Relaxed point defects in WN4Si2 (P63/mmc)

Each is one defect in a periodic cell, named by the atoms that it adds and removes. Nearby atoms may have rearranged, and its site needn't be the most stable one. Unless it was free, the lattice is the bulk crystal's, which may come from another functional.

One interstitial Si atom (N72Si37W18, charge +5, atomic moments summing to 0.9 μB), loosely relaxed in r2SCAN+rVV10:
127
Lattice="8.6838 0 0 4.3419 7.5204 0 0 0 19.6825" pbc="T T T"
Si 8.552 1.745 0.748
Si 5.786 6.535 0.747
Si 3.017 1.743 0.752
N 1.443 0.835 1.15
N 4.349 0.834 1.298
N 7.223 0.836 1.294
N 2.895 3.352 1.297
N 8.676 3.355 1.288
N 4.333 5.839 1.292
N 7.242 5.838 1.287
N 5.786 3.342 1.372
N 10.129 5.85 1.451
Si 5.784 1.68 1.887
Si 4.346 4.171 1.887
Si 7.222 4.17 1.885
Si 10.126 4.154 1.897
Si 8.659 6.694 1.897
Si 11.595 6.695 1.894
Si 1.436 0.829 2.989
N 5.78 1.648 3.604
N 10.122 4.142 3.633
N 4.317 4.182 3.603
N 7.244 4.182 3.602
N 8.648 6.695 3.633
N 11.601 6.698 3.631
N 2.801 1.618 3.656
N 8.758 1.621 3.653
N 5.782 6.774 3.653
W 4.306 2.484 4.858
W 7.242 2.485 4.859
W 5.775 5.027 4.859
W 8.665 5.002 4.878
W 11.57 5.006 4.878
W 10.121 7.516 4.877
W 10.115 2.535 4.986
W 7.253 7.492 4.985
W 12.983 7.495 4.983
N 5.779 1.678 6.101
N 4.342 4.166 6.101
N 7.217 4.167 6.102
N 2.9 1.675 6.177
N 8.656 1.676 6.177
N 10.123 4.209 6.152
N 5.779 6.658 6.177
N 8.706 6.662 6.151
N 11.54 6.663 6.15
Si 2.892 1.671 7.936
Si 5.783 1.67 7.876
Si 8.673 1.671 7.936
Si 4.337 4.174 7.876
Si 7.229 4.175 7.877
Si 10.125 4.185 7.922
Si 5.783 6.677 7.936
Si 8.686 6.678 7.922
Si 11.565 6.678 7.922
N 5.785 3.342 8.334
N 1.443 0.835 8.387
N 4.347 0.834 8.366
N 7.222 0.834 8.365
N 2.894 3.35 8.366
N 8.676 3.351 8.366
N 4.332 5.84 8.365
N 7.238 5.841 8.365
N 10.127 5.849 8.399
N 2.895 1.674 11.384
N 5.79 1.672 11.378
N 8.685 1.674 11.384
N 4.341 4.182 11.379
N 7.239 4.182 11.379
N 10.132 4.182 11.38
N 5.79 6.688 11.384
N 8.686 6.687 11.38
N 11.578 6.687 11.38
Si 4.346 0.839 11.846
Si 7.238 0.839 11.846
Si 2.897 3.349 11.846
Si 5.792 3.347 11.836
Si 8.687 3.349 11.847
Si 4.343 5.853 11.846
Si 7.241 5.854 11.846
Si 10.134 5.854 11.849
Si 1.45 0.84 11.852
N 1.454 0.845 13.615
N 4.347 0.835 13.608
N 7.245 0.835 13.608
N 2.894 3.353 13.608
N 5.795 3.35 13.593
N 8.697 3.353 13.608
N 4.342 5.862 13.608
N 7.249 5.862 13.608
N 10.137 5.857 13.616
W 4.35 2.516 14.838
W 7.244 2.517 14.837
W 5.798 5.022 14.837
W 0.011 0.011 14.852
W 2.901 0.01 14.853
W 5.797 0.011 14.861
W 1.456 2.516 14.853
W 2.902 5.023 14.861
W 8.693 5.024 14.86
N 4.318 0.863 16.115
N 7.272 0.864 16.114
N 2.903 3.314 16.116
N 5.795 3.35 16.08
N 8.684 3.314 16.117
N 4.38 5.871 16.114
N 7.208 5.87 16.116
N 10.136 5.857 16.119
N 1.452 0.842 16.178
Si 1.447 0.838 17.841
Si 4.397 0.809 17.802
Si 7.181 0.81 17.799
Si 5.789 3.345 17.784
Si 2.897 3.407 17.802
Si 8.68 3.408 17.803
Si 4.29 5.818 17.799
Si 7.289 5.817 17.802
Si 10.132 5.852 17.838
N 5.787 1.682 18.326
N 4.349 4.174 18.327
N 7.225 4.173 18.333
N 10.129 4.176 18.341
N 8.679 6.687 18.34
N 11.581 6.688 18.336
N 2.906 1.68 18.543
N 8.667 1.68 18.542
N 5.787 6.669 18.542

One interstitial Si atom (N72Si37W18, charge +3, atomic moments summing to 0.5 μB), loosely relaxed in r2SCAN+rVV10:
127
Lattice="8.6838 0 0 4.3419 7.5204 0 0 0 19.6825" pbc="T T T"
Si 5.784 6.546 0.703
Si 3.032 1.734 0.77
Si 8.532 1.735 0.766
N 1.441 0.835 1.151
N 4.357 0.823 1.328
N 7.209 0.824 1.324
N 2.897 3.348 1.309
N 8.669 3.35 1.299
N 4.335 5.841 1.285
N 7.234 5.84 1.28
N 5.783 3.334 1.38
N 10.126 5.84 1.464
Si 5.781 1.672 1.912
Si 10.123 4.143 1.908
Si 4.346 4.174 1.892
Si 7.218 4.173 1.889
Si 8.656 6.686 1.91
Si 11.592 6.687 1.907
Si 1.434 0.818 2.991
N 5.777 1.647 3.619
N 10.12 4.133 3.639
N 4.315 4.18 3.606
N 7.242 4.181 3.604
N 8.641 6.688 3.64
N 11.601 6.69 3.637
N 2.798 1.611 3.654
N 8.757 1.613 3.65
N 5.78 6.767 3.655
W 4.311 2.485 4.87
W 7.237 2.485 4.871
W 5.774 5.018 4.87
W 8.672 5.001 4.89
W 11.564 5.004 4.89
W 10.119 7.506 4.891
W 10.115 2.519 4.994
W 7.243 7.494 4.995
W 12.991 7.495 4.993
N 5.777 1.673 6.121
N 4.339 4.161 6.12
N 7.216 4.162 6.122
N 2.899 1.671 6.197
N 8.652 1.671 6.197
N 10.12 4.2 6.171
N 5.777 6.651 6.198
N 8.702 6.657 6.172
N 11.537 6.657 6.172
Si 2.891 1.666 7.939
Si 5.78 1.664 7.882
Si 8.669 1.666 7.939
Si 4.332 4.17 7.881
Si 7.227 4.17 7.881
Si 10.122 4.178 7.925
Si 5.78 6.67 7.94
Si 8.682 6.673 7.925
Si 11.561 6.673 7.926
N 1.44 0.83 8.405
N 4.344 0.828 8.387
N 7.219 0.828 8.386
N 2.891 3.345 8.387
N 5.782 3.336 8.352
N 8.673 3.345 8.386
N 4.328 5.835 8.387
N 7.235 5.835 8.387
N 10.124 5.843 8.417
N 2.899 1.674 11.367
N 5.793 1.673 11.367
N 8.686 1.674 11.368
N 4.345 4.182 11.362
N 7.24 4.182 11.361
N 10.135 4.184 11.368
N 5.793 6.686 11.363
N 8.689 6.688 11.369
N 11.581 6.688 11.37
Si 1.453 0.839 11.834
Si 4.349 0.84 11.84
Si 7.24 0.84 11.841
Si 2.901 3.349 11.834
Si 5.795 3.348 11.83
Si 8.689 3.349 11.835
Si 4.346 5.853 11.836
Si 7.243 5.853 11.835
Si 10.137 5.855 11.844
N 1.456 0.836 13.584
N 4.354 0.838 13.594
N 7.243 0.837 13.595
N 5.797 3.35 13.58
N 2.903 3.357 13.586
N 8.693 3.356 13.587
N 4.343 5.859 13.589
N 7.253 5.859 13.588
N 10.14 5.862 13.603
W 0.015 0.008 14.833
W 2.904 0.009 14.832
W 1.461 2.512 14.818
W 4.349 2.516 14.829
W 7.247 2.518 14.828
W 2.903 5.022 14.849
W 5.8 5.023 14.825
W 8.697 5.024 14.847
W 5.798 0.015 14.856
N 1.457 0.826 16.12
N 4.311 0.867 16.116
N 7.282 0.867 16.115
N 2.896 3.316 16.095
N 8.698 3.317 16.091
N 5.797 3.35 16.068
N 4.379 5.875 16.098
N 7.215 5.874 16.099
N 10.138 5.858 16.112
Si 4.399 0.818 17.814
Si 7.181 0.818 17.811
Si 1.446 1.069 17.791
Si 2.829 3.367 17.801
Si 5.792 3.358 17.78
Si 8.758 3.365 17.798
Si 4.304 5.833 17.794
Si 7.28 5.829 17.796
Si 10.133 5.87 17.84
N 5.789 1.692 18.316
N 4.329 4.173 18.286
N 7.253 4.168 18.292
N 8.678 6.696 18.326
N 11.583 6.696 18.323
N 10.134 4.24 18.389
N 5.789 6.709 18.512
N 2.989 1.669 18.61
N 8.583 1.668 18.61

One interstitial W atom (N72Si36W19, charge +4, atomic moments summing to 1.7 μB), loosely relaxed in r2SCAN+rVV10:
127
Lattice="8.6838 0 0 4.3419 7.5204 0 0 0 19.6825" pbc="T T T"
Si 8.682 1.804 0.681
Si 5.903 6.617 0.681
Si 11.46 6.617 0.68
N 1.464 0.846 1.069
N 7.218 0.845 1.064
N 4.34 5.83 1.063
N 8.682 3.37 1.323
N 7.258 5.835 1.325
N 10.112 5.838 1.336
N 4.339 0.83 1.41
N 2.889 3.343 1.409
N 5.789 3.342 1.403
Si 2.886 1.666 1.914
Si 5.787 1.666 1.913
Si 4.337 4.177 1.912
Si 7.218 4.167 1.944
Si 10.142 4.168 1.949
Si 8.681 6.699 1.95
W 8.683 0 2.628
N 2.822 1.628 3.628
N 5.843 1.63 3.628
N 4.334 4.242 3.628
N 7.243 4.18 3.656
N 10.108 4.178 3.66
N 8.674 6.662 3.661
N 8.672 1.604 3.796
N 5.726 6.706 3.795
N 11.626 6.71 3.79
W 4.328 2.495 4.878
W 7.233 2.499 4.945
W 10.106 2.495 4.944
W 5.783 5.01 4.944
W 8.671 5.003 4.93
W 11.562 5.015 4.943
W 7.216 7.5 4.944
W 10.127 7.501 4.943
W 13.013 7.51 5.163
N 2.895 1.669 6.164
N 5.771 1.668 6.164
N 4.332 4.16 6.164
N 7.233 4.173 6.188
N 10.115 4.173 6.183
N 8.673 6.67 6.182
N 8.673 1.716 6.272
N 5.825 6.649 6.271
N 11.521 6.649 6.269
Si 2.889 1.666 7.924
Si 5.781 1.667 7.925
Si 4.335 4.171 7.925
Si 7.234 4.175 7.946
Si 10.12 4.174 7.944
Si 8.677 6.674 7.943
Si 8.677 1.679 8.011
Si 5.794 6.673 8.011
Si 11.56 6.673 8.01
N 1.452 0.837 8.448
N 4.337 0.832 8.397
N 7.222 0.837 8.447
N 2.89 3.338 8.398
N 5.784 3.338 8.399
N 4.337 5.835 8.447
N 8.68 3.355 8.455
N 7.247 5.838 8.454
N 10.112 5.837 8.451
N 2.899 1.676 11.335
N 5.793 1.676 11.335
N 8.688 1.676 11.335
N 4.346 4.182 11.335
N 7.241 4.183 11.336
N 10.135 4.183 11.336
N 5.793 6.689 11.335
N 8.688 6.689 11.336
N 11.582 6.689 11.336
Si 1.454 0.843 11.793
Si 4.348 0.842 11.791
Si 7.241 0.843 11.793
Si 2.9 3.349 11.791
Si 5.795 3.349 11.791
Si 8.69 3.35 11.793
Si 4.348 5.854 11.793
Si 7.244 5.855 11.793
Si 10.136 5.855 11.793
N 1.456 0.844 13.553
N 4.35 0.839 13.551
N 7.246 0.845 13.553
N 2.899 3.353 13.551
N 5.802 3.353 13.551
N 8.692 3.355 13.557
N 4.351 5.858 13.553
N 7.248 5.855 13.557
N 10.137 5.856 13.557
W 0.01 0.01 14.79
W 2.904 0.012 14.799
W 5.8 0.013 14.799
W 1.459 2.515 14.8
W 4.352 2.517 14.792
W 7.245 2.516 14.799
W 2.907 5.023 14.799
W 5.798 5.023 14.799
W 8.695 5.024 14.81
N 4.35 0.846 16.046
N 2.905 3.349 16.046
N 5.795 3.349 16.047
N 1.423 0.825 16.083
N 7.274 0.826 16.082
N 8.691 3.319 16.062
N 4.35 5.892 16.082
N 7.216 5.872 16.062
N 10.166 5.873 16.059
Si 8.686 3.408 17.748
Si 7.292 5.821 17.747
Si 10.081 5.822 17.743
Si 4.344 0.845 17.755
Si 1.502 0.869 17.756
Si 7.185 0.87 17.754
Si 2.902 3.343 17.756
Si 5.788 3.343 17.757
Si 4.344 5.79 17.754
N 2.905 1.678 18.279
N 5.779 1.679 18.281
N 4.342 4.168 18.281
N 7.232 4.177 18.283
N 10.137 4.178 18.277
N 8.685 6.692 18.275
N 8.683 1.693 18.457
N 5.807 6.675 18.456
N 11.559 6.675 18.452

One interstitial W atom (N72Si36W19, charge +5, atomic moments summing to 0.9 μB), loosely relaxed in r2SCAN+rVV10:
127
Lattice="8.6838 0 0 4.3419 7.5204 0 0 0 19.6825" pbc="T T T"
Si 8.685 1.824 0.629
Si 5.92 6.611 0.631
Si 11.474 6.624 0.662
N 1.421 0.823 1.128
N 7.258 0.85 1.105
N 4.363 5.86 1.1
N 8.688 3.368 1.328
N 7.258 5.843 1.332
N 4.339 0.833 1.424
N 2.891 3.342 1.421
N 5.793 3.344 1.413
N 10.13 5.85 1.353
Si 2.88 1.663 1.923
Si 5.79 1.671 1.918
Si 4.342 4.176 1.917
Si 7.223 4.171 1.94
Si 10.146 4.172 1.95
Si 8.686 6.7 1.952
W 12.989 7.495 2.692
N 2.818 1.624 3.642
N 5.833 1.622 3.64
N 4.323 4.236 3.639
N 7.243 4.179 3.658
N 10.102 4.173 3.669
N 8.668 6.66 3.672
N 8.658 1.601 3.779
N 5.713 6.694 3.781
N 11.628 6.71 3.795
W 4.321 2.489 4.885
W 7.225 2.499 4.944
W 5.78 5 4.944
W 8.666 4.999 4.937
W 10.097 2.487 4.951
W 11.55 5.005 4.957
W 7.206 7.497 4.952
W 10.114 7.494 4.959
W 13.007 7.506 5.192
N 2.89 1.666 6.169
N 5.761 1.662 6.17
N 4.323 4.154 6.169
N 7.227 4.169 6.192
N 10.111 4.163 6.191
N 8.664 6.672 6.19
N 8.663 1.712 6.279
N 5.816 6.641 6.278
N 11.515 6.644 6.284
Si 2.883 1.663 7.94
Si 5.775 1.664 7.941
Si 4.33 4.167 7.94
Si 8.671 1.676 8.03
Si 7.228 4.171 7.96
Si 10.114 4.17 7.961
Si 5.789 6.668 8.029
Si 8.67 6.671 7.961
Si 11.554 6.668 8.034
N 1.446 0.834 8.449
N 4.331 0.829 8.399
N 2.885 3.335 8.4
N 5.778 3.335 8.4
N 7.216 0.834 8.452
N 8.673 3.352 8.457
N 4.332 5.83 8.452
N 7.241 5.833 8.456
N 10.104 5.833 8.456
N 2.901 1.678 11.322
N 5.795 1.678 11.323
N 8.69 1.678 11.323
N 4.348 4.183 11.323
N 7.243 4.184 11.324
N 10.138 4.184 11.325
N 5.796 6.691 11.323
N 8.69 6.691 11.325
N 11.584 6.691 11.324
Si 1.457 0.844 11.785
Si 4.35 0.844 11.784
Si 7.244 0.845 11.785
Si 2.903 3.35 11.783
Si 5.798 3.35 11.783
Si 8.692 3.352 11.785
Si 4.35 5.855 11.785
Si 7.246 5.856 11.785
Si 10.138 5.856 11.786
N 1.46 0.847 13.544
N 4.354 0.842 13.543
N 7.248 0.848 13.545
N 2.902 3.356 13.543
N 5.805 3.356 13.543
N 8.695 3.358 13.549
N 4.354 5.86 13.545
N 7.252 5.858 13.549
N 10.14 5.859 13.55
W 0.014 0.013 14.779
W 2.909 0.015 14.79
W 5.803 0.016 14.791
W 1.464 2.519 14.79
W 4.356 2.519 14.785
W 7.248 2.519 14.789
W 2.911 5.025 14.79
W 5.802 5.025 14.789
W 8.699 5.027 14.801
N 4.353 0.85 16.04
N 2.909 3.351 16.04
N 5.798 3.351 16.04
N 1.426 0.827 16.071
N 7.28 0.827 16.073
N 8.695 3.32 16.052
N 4.353 5.897 16.073
N 7.219 5.875 16.051
N 10.172 5.876 16.053
Si 4.349 0.848 17.747
Si 1.512 0.875 17.736
Si 7.185 0.874 17.738
Si 2.906 3.346 17.747
Si 5.792 3.346 17.747
Si 8.691 3.42 17.73
Si 4.347 5.788 17.738
Si 7.305 5.821 17.729
Si 10.083 5.824 17.733
N 2.907 1.68 18.284
N 5.786 1.681 18.285
N 4.347 4.173 18.285
N 7.238 4.181 18.281
N 10.141 4.181 18.277
N 8.69 6.695 18.275
N 8.69 1.698 18.451
N 5.815 6.68 18.45
N 11.567 6.68 18.457

One interstitial W atom (N72Si36W19, charge +3, atomic moments summing to 0.9 μB), loosely relaxed in r2SCAN+rVV10:
127
Lattice="8.6838 0 0 4.3419 7.5204 0 0 0 19.6825" pbc="T T T"
Si 8.674 1.813 0.711
Si 5.907 6.605 0.713
Si 11.51 6.645 0.859
N 7.177 0.937 0.996
N 4.4 5.747 0.993
N 1.48 0.855 1.05
N 8.689 3.391 1.311
N 7.28 5.83 1.313
N 10.097 5.829 1.324
N 4.339 0.832 1.398
N 2.891 3.341 1.396
N 5.794 3.345 1.394
Si 2.881 1.662 1.894
Si 5.789 1.677 1.89
Si 4.347 4.173 1.889
Si 7.223 4.169 1.927
Si 10.146 4.172 1.932
Si 8.687 6.699 1.933
W 12.984 7.496 2.556
N 2.815 1.622 3.608
N 5.827 1.626 3.61
N 4.324 4.23 3.61
N 7.236 4.175 3.639
N 10.1 4.171 3.644
N 8.665 6.658 3.645
N 8.65 1.599 3.767
N 5.711 6.686 3.765
N 11.61 6.7 3.782
W 4.313 2.487 4.865
W 7.22 2.492 4.923
W 10.097 2.486 4.917
W 5.772 5.001 4.923
W 8.662 4.998 4.913
W 11.55 5.003 4.926
W 7.203 7.494 4.917
W 10.113 7.495 4.925
W 13.002 7.503 5.112
N 2.878 1.658 6.144
N 5.76 1.661 6.145
N 4.321 4.154 6.146
N 8.663 1.704 6.241
N 7.227 4.169 6.167
N 10.102 4.164 6.165
N 5.81 6.645 6.241
N 11.515 6.645 6.246
N 8.66 6.663 6.164
Si 2.879 1.66 7.897
Si 5.771 1.661 7.898
Si 4.326 4.165 7.898
Si 7.225 4.169 7.917
Si 10.11 4.168 7.917
Si 8.667 6.669 7.916
Si 8.667 1.673 7.977
Si 5.784 6.666 7.977
Si 11.551 6.667 7.98
N 1.442 0.831 8.425
N 4.327 0.827 8.38
N 7.213 0.831 8.427
N 2.881 3.332 8.381
N 5.775 3.333 8.382
N 8.67 3.348 8.435
N 4.328 5.829 8.427
N 7.236 5.832 8.434
N 10.102 5.832 8.433
N 2.903 1.679 11.355
N 5.797 1.679 11.354
N 8.692 1.679 11.356
N 4.35 4.186 11.354
N 7.245 4.186 11.355
N 10.139 4.186 11.356
N 5.797 6.692 11.356
N 8.692 6.692 11.356
N 11.586 6.692 11.357
Si 1.458 0.846 11.815
Si 4.352 0.845 11.813
Si 7.245 0.846 11.816
Si 2.904 3.352 11.813
Si 5.8 3.352 11.812
Si 8.694 3.354 11.814
Si 4.352 5.857 11.816
Si 7.248 5.858 11.814
Si 10.14 5.858 11.817
N 1.46 0.848 13.572
N 4.357 0.843 13.569
N 7.252 0.848 13.574
N 2.905 3.358 13.569
N 5.807 3.357 13.568
N 8.698 3.359 13.575
N 4.356 5.863 13.574
N 7.254 5.86 13.575
N 10.144 5.861 13.578
W 0.015 0.014 14.812
W 2.911 0.016 14.814
W 5.806 0.016 14.819
W 1.465 2.52 14.814
W 4.358 2.521 14.808
W 7.252 2.52 14.814
W 2.913 5.028 14.819
W 5.804 5.028 14.814
W 8.702 5.03 14.825
N 1.433 0.832 16.098
N 7.279 0.834 16.104
N 4.354 0.85 16.062
N 8.697 3.326 16.079
N 2.909 3.352 16.062
N 5.803 3.355 16.06
N 4.358 5.893 16.104
N 7.225 5.875 16.079
N 10.171 5.876 16.088
Si 1.506 0.872 17.779
Si 4.352 0.85 17.776
Si 7.196 0.862 17.793
Si 2.91 3.348 17.776
Si 5.794 3.347 17.773
Si 8.696 3.409 17.77
Si 4.343 5.805 17.792
Si 7.297 5.83 17.77
Si 10.107 5.838 17.788
N 2.913 1.684 18.287
N 5.783 1.686 18.281
N 4.35 4.168 18.281
N 7.239 4.181 18.291
N 10.146 4.181 18.29
N 8.692 6.699 18.288
N 8.696 1.699 18.463
N 5.819 6.684 18.461
N 11.576 6.685 18.475

N in place of one Si atom (N73Si35W18, charge +1), loosely relaxed in r2SCAN+rVV10:
126
Lattice="8.6838 0 0 4.3419 7.5204 0 0 0 19.6825" pbc="T T T"
N 1.419 0.852 1.483
N 4.311 0.85 1.47
N 7.213 0.853 1.477
N 2.869 3.355 1.474
N 5.762 3.359 1.463
N 8.659 3.355 1.478
N 4.318 5.866 1.473
N 7.209 5.868 1.47
N 10.107 5.863 1.48
Si 5.758 1.685 1.941
Si 4.314 4.192 1.95
Si 7.207 4.193 1.942
Si 2.865 1.685 1.961
Si 8.656 1.685 1.97
Si 10.104 4.188 1.958
Si 5.761 6.7 1.96
Si 8.655 6.698 1.952
Si 11.554 6.7 1.956
N 2.852 1.681 3.706
N 5.747 1.685 3.68
N 8.651 1.681 3.719
N 4.305 4.192 3.692
N 7.197 4.192 3.682
N 10.1 4.179 3.7
N 5.755 6.703 3.704
N 8.653 6.695 3.694
N 11.557 6.702 3.697
W 5.76 0.006 4.929
W 4.299 2.511 4.939
W 7.179 2.527 4.93
W 5.75 5.03 4.939
W 8.654 5.021 4.931
W 11.547 5.024 4.937
W 2.862 0.007 4.953
W 8.658 0.01 4.97
W 10.091 2.506 4.972
N 2.881 1.666 6.203
N 5.754 1.692 6.151
N 4.312 4.19 6.18
N 7.2 4.182 6.152
N 10.104 4.187 6.179
N 5.78 6.693 6.205
N 8.668 6.687 6.179
N 11.552 6.694 6.178
N 8.625 1.704 6.258
N 8.445 1.81 7.67
Si 5.796 1.716 7.884
Si 7.203 4.147 7.886
Si 10.137 4.093 7.905
Si 4.315 4.193 7.928
Si 8.722 6.66 7.927
Si 11.649 6.722 7.905
Si 2.91 1.61 7.98
Si 5.849 6.699 7.983
N 7.372 1.013 8.228
N 8.611 3.132 8.236
N 4.443 0.815 8.401
N 2.905 3.316 8.411
N 5.761 3.361 8.389
N 7.307 5.772 8.404
N 10.179 5.822 8.389
N 4.368 5.859 8.408
N 1.665 0.71 8.587
N 2.911 1.672 11.284
N 5.8 1.667 11.275
N 8.689 1.669 11.283
N 4.349 4.175 11.276
N 7.247 4.172 11.275
N 10.135 4.174 11.27
N 5.798 6.672 11.284
N 8.691 6.682 11.277
N 11.585 6.685 11.271
Si 1.459 0.833 11.731
Si 4.353 0.835 11.758
Si 7.25 0.837 11.761
Si 2.905 3.341 11.757
Si 5.799 3.341 11.756
Si 8.693 3.336 11.762
Si 4.352 5.848 11.757
Si 7.247 5.846 11.758
Si 10.139 5.849 11.756
N 1.46 0.839 13.49
N 4.356 0.839 13.5
N 7.247 0.838 13.502
N 2.905 3.35 13.499
N 5.801 3.346 13.498
N 8.696 3.347 13.502
N 4.351 5.852 13.499
N 7.25 5.85 13.5
N 10.144 5.852 13.498
W 0.015 0.007 14.745
W 2.908 0.007 14.744
W 5.803 0.006 14.748
W 1.462 2.511 14.745
W 4.355 2.513 14.746
W 7.25 2.513 14.748
W 2.908 5.02 14.748
W 5.802 5.02 14.746
W 8.699 5.02 14.748
N 1.459 0.839 15.994
N 4.352 0.84 15.995
N 7.248 0.84 15.996
N 2.905 3.346 15.996
N 5.799 3.346 15.996
N 8.695 3.346 15.996
N 4.353 5.854 15.996
N 7.247 5.854 15.995
N 10.142 5.854 15.997
Si 1.452 0.838 17.734
Si 4.346 0.838 17.735
Si 7.241 0.837 17.736
Si 2.899 3.344 17.736
Si 5.794 3.345 17.736
Si 8.689 3.344 17.736
Si 4.346 5.851 17.736
Si 7.241 5.852 17.735
Si 10.136 5.851 17.737
N 2.897 1.671 18.22
N 5.791 1.671 18.221
N 8.687 1.671 18.22
N 4.344 4.179 18.221
N 7.239 4.179 18.221
N 10.134 4.179 18.222
N 5.792 6.686 18.22
N 8.686 6.685 18.222
N 11.581 6.685 18.222

N in place of one Si atom (N73Si35W18, charge -1), loosely relaxed in r2SCAN+rVV10:
126
Lattice="8.6838 0 0 4.3419 7.5204 0 0 0 19.6825" pbc="T T T"
N 1.487 0.864 1.471
N 4.39 0.863 1.463
N 7.28 0.865 1.475
N 2.937 3.371 1.456
N 5.831 3.367 1.471
N 8.725 3.368 1.471
N 4.38 5.879 1.472
N 7.276 5.876 1.476
N 10.175 5.883 1.464
Si 2.938 1.697 1.954
Si 5.832 1.695 1.978
Si 8.723 1.697 1.98
Si 4.382 4.204 1.964
Si 7.275 4.201 1.974
Si 10.172 4.208 1.955
Si 5.826 6.711 1.974
Si 8.724 6.712 1.968
Si 11.618 6.714 1.979
N 2.95 1.69 3.676
N 5.839 1.689 3.709
N 8.717 1.693 3.71
N 4.385 4.205 3.69
N 7.27 4.189 3.7
N 10.173 4.221 3.677
N 5.815 6.711 3.7
N 8.722 6.708 3.694
N 11.615 6.722 3.71
W 2.928 0.019 4.94
W 1.501 2.54 4.915
W 4.389 2.525 4.946
W 2.935 5.047 4.947
W 5.821 5.033 4.949
W 8.714 5.034 4.94
W 0.031 0.03 4.984
W 5.82 0.022 4.972
W 7.277 2.52 4.986
N 2.937 1.709 6.154
N 5.817 1.677 6.238
N 8.813 1.747 6.243
N 4.378 4.201 6.194
N 7.263 4.195 6.194
N 10.183 4.199 6.154
N 5.817 6.703 6.194
N 8.7 6.695 6.201
N 11.594 6.71 6.237
N 8.879 1.785 7.687
Si 2.868 1.709 7.878
Si 7.241 4.09 7.926
Si 10.147 4.139 7.878
Si 4.362 4.193 7.936
Si 5.714 6.737 7.926
Si 5.773 1.592 8.024
Si 8.646 6.665 7.95
Si 11.499 6.715 8.024
N 1.332 0.996 8.253
N 8.761 3.167 8.253
N 4.216 0.818 8.42
N 5.778 3.318 8.43
N 2.918 3.359 8.394
N 7.187 5.823 8.41
N 10.052 5.753 8.419
N 4.312 5.858 8.429
N 6.907 0.65 8.727
N 2.865 1.655 11.272
N 5.748 1.665 11.287
N 8.663 1.657 11.274
N 4.318 4.162 11.274
N 7.215 4.161 11.27
N 10.104 4.157 11.272
N 11.555 6.649 11.287
N 5.766 6.671 11.27
N 8.66 6.669 11.274
Si 1.419 0.825 11.746
Si 4.316 0.823 11.744
Si 7.208 0.818 11.69
Si 2.871 3.327 11.743
Si 5.766 3.328 11.747
Si 8.662 3.321 11.746
Si 4.319 5.833 11.748
Si 7.216 5.835 11.745
Si 10.109 5.831 11.744
N 1.433 0.826 13.485
N 4.321 0.824 13.485
N 7.219 0.825 13.464
N 2.879 3.333 13.484
N 5.773 3.338 13.487
N 8.668 3.334 13.485
N 4.331 5.837 13.487
N 7.22 5.839 13.485
N 10.112 5.836 13.485
W 4.329 2.498 14.735
W 7.223 2.496 14.73
W 10.118 2.5 14.736
W 5.778 5.007 14.738
W 8.67 5.005 14.737
W 11.564 5.006 14.735
W 7.222 7.513 14.737
W 10.12 7.514 14.729
W 13.01 7.514 14.73
N 1.431 0.827 15.989
N 4.329 0.826 15.988
N 7.221 0.826 15.984
N 2.881 3.333 15.99
N 5.776 3.332 15.989
N 8.668 3.331 15.989
N 4.326 5.842 15.989
N 7.223 5.841 15.992
N 10.117 5.842 15.988
Si 1.432 0.825 17.722
Si 4.328 0.825 17.722
Si 7.221 0.825 17.72
Si 2.88 3.332 17.723
Si 5.775 3.332 17.722
Si 8.669 3.332 17.722
Si 4.327 5.84 17.722
Si 7.222 5.839 17.725
Si 10.117 5.84 17.722
N 2.878 1.659 18.209
N 5.773 1.659 18.208
N 8.666 1.659 18.208
N 4.326 4.167 18.208
N 7.22 4.166 18.21
N 10.114 4.167 18.209
N 5.772 6.673 18.21
N 8.667 6.673 18.21
N 11.562 6.674 18.208
